Relaxed structures: amorphous Ti63Al28Ta9 oxide

A learned potential made each cell by melting and quenching, and DFT then relaxed it at 0 K.

A cell of the glass, with its volume free (Al9O63Ta3Ti21), relaxed in r2SCAN+rVV10:
96
Lattice="10.4682 0 0 0 10.4682 0 0 0 10.4682" pbc="T T T"
Ti 1.49 0.295 0.17
O 9.648 2.94 0.34
Ta 6.437 4.197 0.315
O 8.102 4.983 0.277
O 4.603 2.983 0.556
Ti 9.951 4.649 0.642
O 2.692 5.86 0.638
O 5.478 5.812 0.759
O 10.251 0.592 0.882
Al 4.265 9.375 0.977
Al 9.839 7.89 1.094
Ti 7.095 9.857 1.09
O 5.874 8.327 1.157
O 5.366 0.319 1.277
O 2.755 10.236 1.392
Al 5.236 1.984 1.848
O 9.812 6.316 1.849
O 0.618 8.905 1.835
O 8.573 8.908 1.827
O 7.919 0.905 1.932
O 1.011 4.25 1.902
O 6.639 3.115 2.016
O 3.639 8.043 2.087
Ti 2.562 5.589 2.508
Ti 9.625 10.401 2.502
Ti 5.384 7.036 2.661
O 9.044 4.029 2.88
O 7.1 6.367 2.893
Ti 2.186 8.833 2.92
Al 8.038 2.472 3.021
O 4.279 5.628 3.046
O 9.664 1.678 3.35
O 4.635 1.927 3.489
Ti 0.472 3.59 3.524
Ta 8.782 5.955 3.559
O 1.852 6.976 3.595
O 1.575 2.001 3.869
O 2.196 4.473 4.011
O 2.831 10.042 4.045
O 5.405 8.129 4.105
O 0.051 9.92 4.132
Al 3.136 1.297 4.222
O 9.405 7.531 4.386
O 7.667 9.733 4.367
O 0.02 5.172 4.582
O 7.257 2.222 4.65
Ti 0.31 1.16 5.055
Al 5.485 2.091 5.137
O 8.06 5.213 5.208
Ti 9.028 9.085 5.304
Ta 1.819 5.929 5.44
O 9.956 2.862 5.522
Ti 6.084 9.107 5.463
O 5.387 0.315 5.767
O 3.623 1.902 5.777
O 9.305 0.436 6.125
Al 8.344 1.995 6.132
O 2.518 7.56 6.089
O 3.261 5.027 6.234
Ti 9.297 4.705 6.395
O 7.63 8.387 6.395
O 1.285 0.782 6.533
O 5.574 3.264 6.538
O 5.93 5.824 6.674
O 0.589 5.627 6.897
O 5.215 8.272 6.928
Al 4.107 0.781 7.033
O 10.188 8.629 7.132
O 7.184 1.187 7.273
O 8.255 3.444 7.264
Ti 4.662 4.736 7.349
Ti 7.044 6.975 7.426
O 3.204 9.865 7.496
O 8.761 6.175 7.622
Ti 3.434 8.145 7.625
Ti 0.216 10.377 7.723
Ti 6.518 2.529 8.118
Ti 10.372 7.128 8.309
O 4.693 1.677 8.469
O 4.133 6.385 8.614
O 1.797 7.239 8.602
O 9.727 1.176 8.662
O 3.158 4.067 8.734
O 5.843 4.305 8.945
O 6.76 7.379 9.153
O 1.144 9.788 9.18
Ti 2.3 5.603 9.399
Al 3.65 2.606 9.587
O 0.437 5.258 9.651
O 9.753 7.748 9.84
O 4.129 8.684 9.799
O 7.235 2.459 9.895
O 2.201 1.769 10.023
Ti 5.198 7.184 9.964
O 7.742 10.243 10.014
Ti 8.824 1.418 10.175

A cell of the glass, with its volume free (Al9O63Ta3Ti21), relaxed in r2SCAN+rVV10:
96
Lattice="10.2241 0 0 0 10.2241 0 0 0 10.2241" pbc="T T T"
O 5.679 4.374 0.01
O 9.531 3.455 0.296
Ti 7.769 3.848 0.266
O 4.456 8.96 0.323
O 7.137 2.099 0.525
O 2.915 4.548 0.499
Ti 1.105 3.685 0.635
O 9.528 7.07 0.576
O 7.213 9.605 0.557
O 9.308 0.66 0.912
O 6.404 7.006 0.914
O 1.638 2.003 1.054
Al 4.413 4.194 1.216
Ti 3.331 1.392 1.307
Ti 5.842 8.829 1.434
Ta 0.919 7 1.504
O 1.027 8.949 1.672
Ti 7.58 0.939 1.859
O 7.434 4.589 1.994
O 0.92 4.977 1.96
O 3.911 2.851 2.26
O 2.8 7.438 2.27
Al 10.083 10.106 2.276
O 4.7 5.295 2.527
O 6.001 0.176 2.595
O 3.511 0.116 2.662
Ti 6.538 6.201 2.738
O 8.413 2.175 3.006
O 5.328 7.703 3.1
Al 2.249 9.157 3.124
O 8.562 9.827 3.153
O 0.289 6.992 3.265
O 7.864 7.085 3.509
O 1.013 0.182 3.587
O 5.922 2.64 3.668
Ti 3.727 6.811 3.66
Ta 7.689 3.648 3.916
Ti 0.95 4.665 3.899
Ti 4.533 3.843 4.032
O 9.232 4.746 4.018
O 2.813 5.179 4.048
O 0.987 2.93 4.072
Ti 5.034 0.858 4.165
O 6.242 5.041 4.276
O 2.763 8.205 4.587
O 3.724 2.121 4.732
Ti 9.216 6.837 4.741
Al 0.791 1.348 4.866
Ti 8.305 9.906 5.014
O 6.62 0.783 5.257
O 0.622 5.877 5.441
O 9.422 8.466 5.397
O 4.451 9.922 5.448
O 9.414 0.965 5.506
O 7.594 3.322 5.792
O 4.273 4.098 5.843
O 4.689 6.993 5.977
O 6.93 8.782 6.132
O 1.903 0.979 6.196
O 8.031 6.156 6.174
Al 3.614 8.527 6.163
Ti 3.219 2.555 6.601
O 1.646 3.608 6.608
Al 6.569 7.124 6.67
Ti 5.932 10.2 6.921
Al 4.324 5.451 6.968
Ti 0.862 5.424 7.129
Ti 7.799 4.404 7.187
O 4.823 1.691 7.358
O 9.591 4.079 7.425
O 2.629 5.968 7.443
O 2.271 8.803 7.404
O 6.051 5.504 7.493
O 4.675 8.934 7.771
Ti 1.462 0.339 8.015
Al 0.646 2.937 8.013
O 10.127 6.698 8.009
O 7.132 0.454 8.219
O 3.969 3.991 8.249
O 2.234 1.943 8.344
O 10.044 1.359 8.393
O 7.093 3.221 8.493
O 7.051 7.569 8.477
Ti 5.286 2.766 8.833
O 9.39 9.103 8.894
O 1.241 4.345 9.051
Ti 8.879 7.288 9.085
Ta 3.267 8.396 9.132
Al 2.832 5.368 9.183
O 4.331 6.537 9.151
Ti 8.594 0.378 9.341
O 7.955 5.446 9.373
Ti 6.157 6.222 9.454
O 2.259 9.936 9.624
O 2.042 7.019 9.928
O 4.465 1.812 10.161

A cell of the glass, with its volume free (Al11O68Ta3Ti22), relaxed in r2SCAN+rVV10:
104
Lattice="10.5323 0 0 0 10.5323 0 0 0 10.5323" pbc="T T T"
Ti 0.607 3.519 0.041
O 1.85 2.018 0.084
O 4.448 7.176 0.146
O 2.04 10.078 0.083
O 4.93 9.93 0.159
O 9.611 0.448 0.299
O 9.859 5.096 0.366
Ti 3.385 8.778 0.426
O 6.918 1.318 0.516
O 1.736 4.811 0.626
Ta 0.683 6.414 0.974
Ti 0.757 0.382 1.104
Al 8.632 1.887 1.12
O 5.152 4.916 1.229
Al 3.361 1.985 1.329
Ti 5.762 6.559 1.282
O 7.891 3.608 1.474
O 2.216 7.6 1.562
O 6.605 8.562 1.63
O 10.525 2.301 1.718
Ta 6.193 10.458 1.75
O 4.723 1.094 2.349
O 2.204 0.957 2.393
O 3.062 3.325 2.427
O 3.617 9.33 2.396
O 8.008 0.692 2.498
O 10.192 6.747 2.464
O 0.089 9.9 2.478
O 7.232 6.204 2.734
Ti 4.289 4.604 2.907
O 4.826 6.996 2.942
Al 7.348 4.423 2.969
Al 10.253 8.323 3.158
O 2.658 5.897 3.342
Ti 3.085 7.788 3.302
Ti 1.12 2.285 3.374
O 5.792 3.815 3.431
Ti 6.906 7.889 3.51
O 8.599 8.764 3.664
O 6.008 9.84 3.703
Ti 3.634 0.297 3.806
Ti 8.996 0.127 4.092
O 0.729 3.906 4.104
O 1.235 8.096 4.096
O 10.125 1.667 4.167
O 8.524 4.014 4.152
O 2.509 1.663 4.703
O 3.827 4.303 4.81
Ti 2.069 4.982 4.852
O 3.442 9.296 4.93
O 6.348 7.565 5.141
O 4.777 1.09 5.233
O 7.821 0.61 5.28
Ti 9.566 3.289 5.319
Al 6.187 0.011 5.363
O 10.287 9.848 5.514
O 9.554 7.174 5.564
Ti 0.632 7.919 5.829
O 1.747 6.35 5.948
Ta 3.79 2.735 6.016
O 2.189 3.862 6.436
O 7.348 5.628 6.352
O 10.216 4.645 6.5
O 10.497 2.085 6.62
O 5.502 3.324 6.562
O 8.181 3.102 6.721
Al 3.396 9.058 6.743
O 6.017 9.486 6.767
Ti 6.17 7.218 6.948
Ti 9.055 6.171 7.025
O 4.149 7.485 6.975
Ti 0.01 0.27 7.124
O 1.646 8.896 7.093
Ti 6.722 4.245 7.5
Al 1.276 5.058 7.528
O 3.503 2.23 7.805
O 0.272 6.695 7.867
O 7.974 7.454 7.89
O 5.543 5.687 8.002
Ti 9.488 2.924 8.076
O 3.838 10.149 8.121
O 1.385 0.758 8.236
O 9.06 1.031 8.165
O 10.127 9.368 8.435
O 6.153 1.117 8.473
O 8.6 4.799 8.503
O 2.73 5.5 8.492
Ti 5.705 9.96 8.57
O 0.625 3.776 8.736
Ti 3.972 6.668 8.743
Al 0.901 8.168 8.739
O 5.72 7.995 8.788
Ti 2.888 1.117 9.05
O 2.628 8.013 9.324
O 6.616 3.676 9.403
Al 8.984 10.302 9.367
Al 7.323 7.764 9.488
O 7.503 9.488 9.662
Al 5.914 2.151 9.851
O 9.201 2.833 10.052
O 0.162 7.709 10.322
O 4.263 2.017 10.361
Ti 8.121 4.585 10.354
O 7.311 6.35 10.53

A cell of the glass, with its volume free (Al9O65Ta3Ti22), relaxed in r2SCAN+rVV10:
99
Lattice="10.3229 0 0 0 10.3229 0 0 0 10.3229" pbc="T T T"
Ta 6.966 0.758 0.137
O 2.677 3.363 0.387
Ti 8.773 7.047 0.409
O 4.542 9.354 0.62
O 4.596 6.545 0.71
Ti 0.035 10.12 0.817
O 8.628 0.12 1.009
O 2.171 0.407 1.073
Ta 4.099 4.495 1.154
O 2.362 5.631 1.222
O 7.288 2.412 1.339
Al 7.545 4.212 1.275
O 0.191 4.039 1.37
O 6.455 7.93 1.512
O 8.54 5.722 1.646
O 9.483 8.259 1.64
O 6.06 4.959 1.905
O 6.468 0.398 2.199
O 4.427 2.918 2.248
O 2.321 8.281 2.222
Ti 5.325 9.324 2.246
Al 5.5 6.588 2.382
Al 2.284 6.584 2.749
O 0.269 10.218 2.652
Ti 9.821 4.712 2.856
Ti 2.15 9.936 2.867
O 8.193 3.69 2.983
O 3.945 5.638 2.964
O 4.028 0.055 3.168
O 0.539 6.225 3.182
Ta 7.382 1.924 3.301
Ti 9.001 9.024 3.285
O 2.154 1.771 3.508
O 4.787 7.929 3.45
Ti 3.954 2.053 3.741
O 8.351 0.439 3.946
O 7.638 7.918 3.918
O 0.109 3.68 4.358
O 5.865 1.834 4.46
O 2.354 6.461 4.63
O 10.086 8.415 4.65
O 3.856 3.635 4.733
O 2.146 9.357 4.659
Al 1.105 2.322 4.769
O 8.995 5.803 4.848
Ti 4.054 5.374 4.941
O 5.885 5.878 4.971
Ti 4.081 8.968 4.954
O 0.153 0.921 5.24
O 8.15 2.72 5.19
Ti 0.585 6.592 5.186
Ti 7.412 6.79 5.331
O 5.697 9.523 5.317
O 3.753 0.796 5.565
Al 0.736 9.591 5.711
Al 5.622 0.814 5.995
Ti 9.125 4.225 6.023
Ti 8.857 1.299 6.152
O 3.907 7.767 6.299
O 1.813 2.622 6.36
O 0.509 5.101 6.44
O 7.288 0.527 6.745
O 3.328 5.254 6.654
O 0.845 7.72 6.772
O 7.431 7.897 6.814
O 9.537 9.848 7.039
O 7.973 5.247 7.058
Ti 2.918 1.262 7.216
O 1.665 10.116 7.217
O 9.381 2.703 7.288
Ti 1.933 4.26 7.532
O 4.909 1.227 7.558
O 6.172 3.592 7.714
Ti 3.653 6.806 7.849
Ti 7.82 9.272 7.84
O 3.243 3.057 8.163
Ti 0.438 8.833 8.193
O 5.33 6.406 8.363
Ti 6.88 5.012 8.6
Ti 4.96 2.7 8.734
O 2.319 5.655 8.808
O 0.638 3.733 8.937
O 3.669 8.251 9.018
O 2.883 0.829 9.122
O 9.128 8.581 9.09
O 8.046 1.501 9.179
Al 9.401 2.724 9.166
O 6.626 9.421 9.315
O 7.21 6.667 9.746
O 8.121 4.084 9.761
O 1.217 9.068 9.847
O 5.195 4.253 9.922
O 10.247 6.301 10.007
Ti 5.479 7.7 9.978
Al 2.977 9.601 10.048
O 0.206 1.511 10.104
O 5.322 1.594 10.149
Al 1.974 1.824 10.3
Ti 1.137 4.996 10.301

A cell of the glass, with its volume free (Al9O63Ta3Ti21), relaxed in r2SCAN+rVV10:
96
Lattice="10.5055 0 0 0 10.5055 0 0 0 10.5055" pbc="T T T"
Al 6.9 1.187 0.134
Ti 1.07 6.159 0.107
O 8.342 7.536 0.06
O 8.187 4.676 0.262
O 6.133 2.851 0.406
O 5.633 0.055 0.746
Ti 4.097 5.642 0.758
O 10.217 2.857 1.129
O 2.731 9.381 1.146
Ti 3.988 0.31 1.262
Ti 1.598 2.571 1.269
O 4.895 7.222 1.303
O 3.491 2.131 1.387
O 10.334 5.877 1.395
O 2.47 6.651 1.388
O 7.952 1.71 1.497
Al 9.647 1.262 1.697
Ti 6.785 3.975 1.72
O 9.288 9.871 1.711
O 4.68 4.424 1.974
O 1.041 0.948 2.081
O 1.873 4.144 2.283
O 7.105 5.888 2.269
Ti 2.707 8.048 2.603
Ti 9.09 5.639 2.65
Al 4.394 2.724 2.842
Ti 5.789 7.063 2.846
O 8.398 3.9 2.917
O 4.478 0.822 3.09
O 6.149 2.863 3.119
O 9.077 7.475 3.242
O 1.168 8.899 3.208
Ti 8.431 9.362 3.288
O 6.725 8.53 3.423
O 4.211 8.673 3.4
O 9.604 1.388 3.548
O 7.266 0.322 3.682
Ti 7.865 2.194 3.749
Ti 0.592 0.149 3.763
O 1.955 6.748 3.927
Ti 5.506 10.062 3.928
O 10.386 5.518 4.02
O 4.842 6.142 4.044
Ta 1.776 4.735 4.082
O 3.362 3.123 4.219
Ti 0.178 7.519 4.288
O 9.73 9.495 4.551
O 1.703 0.401 5.06
O 0.935 3.389 5.071
O 7.599 2.691 5.419
O 5.502 -0.001 5.593
O 3.006 5.123 5.594
O 6.896 5.57 5.742
Ti 5.022 5.692 5.771
O 10.371 7.446 6.032
Ti 3.379 3.304 6.086
O 5.039 3.845 6.401
O 7.435 8.588 6.461
Ti 7.625 4.143 6.6
Al 0.308 3.232 6.715
Al 1.738 0.589 6.782
O 9.376 4.173 6.822
O 4.595 7.089 6.835
O 3.289 1.479 6.947
Al 6.644 10.103 6.87
Ti 8.93 7.888 7.12
O 0.257 1.486 7.197
O 7.974 0.661 7.25
O 1.871 3.706 7.407
O 1.877 9.757 7.869
O 5.23 9.892 8.006
O 8.47 6.414 8.107
Ti 4.691 8.121 8.309
O 9.446 9.114 8.336
Ti 9.288 0.808 8.401
O 6.938 4.365 8.352
Ti 4.356 1.143 8.489
O 6.054 1.664 8.899
O 4.036 3.089 8.88
Al 2.372 3.779 9.063
O 9.059 2.405 9.169
O 6.105 7.468 9.159
Al 5.709 3.503 9.315
O 3.227 8.005 9.337
O 0.313 4.828 9.568
Ta 7.384 6.126 9.603
Ta 1.893 9.427 9.717
O 3.33 0.406 9.818
O 8.104 10.503 9.925
O 1.643 2.541 10.023
O 2.763 5.223 9.98
O 0.258 10.462 10.003
Al 9.605 3.703 10.214
O 5.6 5.196 10.187
O 0.628 7.933 10.161
Ti 9.265 9.116 10.317

A cell of the glass, with its volume free (Al9O63Ta3Ti21), relaxed in r2SCAN+rVV10:
96
Lattice="10.297 0 0 0 10.297 0 0 0 10.297" pbc="T T T"
O 1.69 3.384 0.062
Ti 4.618 5.989 0.094
O 7.774 0.417 0.175
O 7.581 3.081 0.162
O 9.937 4.656 0.314
O 5.004 2.361 0.598
O 2.32 8.582 0.644
Ti 8.062 4.779 0.847
Ti 6.389 9.152 0.798
O 5.535 7.626 0.869
O 10.187 1.765 1.002
O 5.956 4.964 0.991
O 2.754 0.95 1.091
Ta 9.287 0.22 1.626
Ta 0.583 3.547 1.685
O 1.46 5.164 1.999
O 4.053 6.159 2.014
O 8.077 8.921 2.01
Ti 2.229 9.675 2.059
Ta 4.243 1.636 2.171
O 5.767 0.086 2.251
O 7.785 6.073 2.259
O 9.039 3.804 2.434
Ti 5.823 6.028 2.606
O 0.519 9.951 2.609
Al 2.512 6.313 2.716
O 3.116 2.882 3.031
O 8.424 1.27 3.137
O 2.397 8.057 3.092
Al 8.302 7.521 3.238
O 5.754 2.273 3.334
O 10.107 7.415 3.327
O 3.376 0.218 3.418
O 0.647 2.725 3.573
O 6.366 7.461 3.716
Ti 6.672 0.421 4.028
Ti 9.095 2.862 4.013
O 5.322 4.953 3.988
O 2.132 6.008 4.398
Ti 1.056 7.929 4.427
Al 2.232 2.429 4.558
O 7.724 9.413 4.599
Ti 5.846 3.419 4.751
O 7.676 3.968 4.765
O 5.357 9.677 4.956
O 8.395 6.986 5.074
O 3.956 1.974 5.344
O 10.207 9.251 5.338
Ti 3.655 10.276 5.322
O 1.698 0.899 5.469
O 9.986 4.605 5.523
Ti 6.57 8.038 5.475
O 6.691 1.685 5.58
O 2.661 8.773 5.644
O 9.472 1.845 5.733
O 1.842 3.503 5.898
Al 8.33 5.237 5.996
Ti 1.66 5.306 5.987
O 0.797 7.035 6.187
Ti 0.217 0.448 6.4
O 4.985 7.517 6.363
O 5.122 3.911 6.503
O 6.767 5.932 6.563
Ti 9.412 7.838 6.562
Al 3.286 7.641 6.819
O 3.229 5.865 6.875
Al 7.684 2.031 7.004
Al 5.047 5.669 6.961
Ti 10.271 3.429 7.052
O 7.676 8.471 7.145
O 4.248 0.264 7.202
Ti 4.573 2.182 7.16
O 8.438 3.626 7.304
O 8.974 6.309 7.469
O 8.499 0.72 7.813
O 10.263 9.131 7.841
O 0.649 1.839 7.929
O 0.892 4.65 7.979
O 6.227 2.081 8.158
O 3.371 2.54 8.408
Ti 7.306 6.785 8.378
O 3.124 8.235 8.434
O 5.466 6.138 8.673
Al 3.9 9.797 8.782
Ti 8.663 9.628 8.926
O 2.255 0.122 9.06
Ti 1.928 1.881 9.288
Ti 1.304 8.546 9.425
O 0.79 6.905 9.459
O 7.453 8.368 9.551
Al 1.237 5.178 9.673
O 7.894 5.828 9.715
O 5.265 10.095 9.849
O 3.029 5.504 9.886
Ti 6.48 1.814 9.996
O 10.022 9.529 10.283
